Relaxed crystal structures

MgCd4S5 (I-4m2), relaxed in r2SCAN+rVV10:
{"group": "I-4m2", "cell": {"a": 4.112, "c": 28.982}, "sites": [["Mg", "2a", 0, 0, 0], ["Cd", "4e", 0, 0, 0.199], ["Cd", "4e", 0, 0, 0.4029], ["S", "2c", 0, 0.5, 0.25], ["S", "4f", 0, 0.5, 0.0459], ["S", "4f", 0, 0.5, 0.6481]]}

Cd4ZnS5 (I-4m2), relaxed in r2SCAN+rVV10:
{"group": "I-4m2", "cell": {"a": 4.048, "c": 29.039}, "sites": [["Zn", "2a", 0, 0, 0], ["Cd", "4e", 0, 0, 0.198], ["Cd", "4e", 0, 0, 0.4059], ["S", "2c", 0, 0.5, 0.25], ["S", "4f", 0, 0.5, 0.042], ["S", "4f", 0, 0.5, 0.646]]}

Cd4ZnTe5 (I-4m2), relaxed in r2SCAN+rVV10:
{"group": "I-4m2", "cell": {"a": 4.536, "c": 32.335}, "sites": [["Zn", "2a", 0, 0, 0], ["Cd", "4e", 0, 0, 0.1985], ["Cd", "4e", 0, 0, 0.4045], ["Te", "2c", 0, 0.5, 0.25], ["Te", "4f", 0, 0.5, 0.0438], ["Te", "4f", 0, 0.5, 0.647]]}
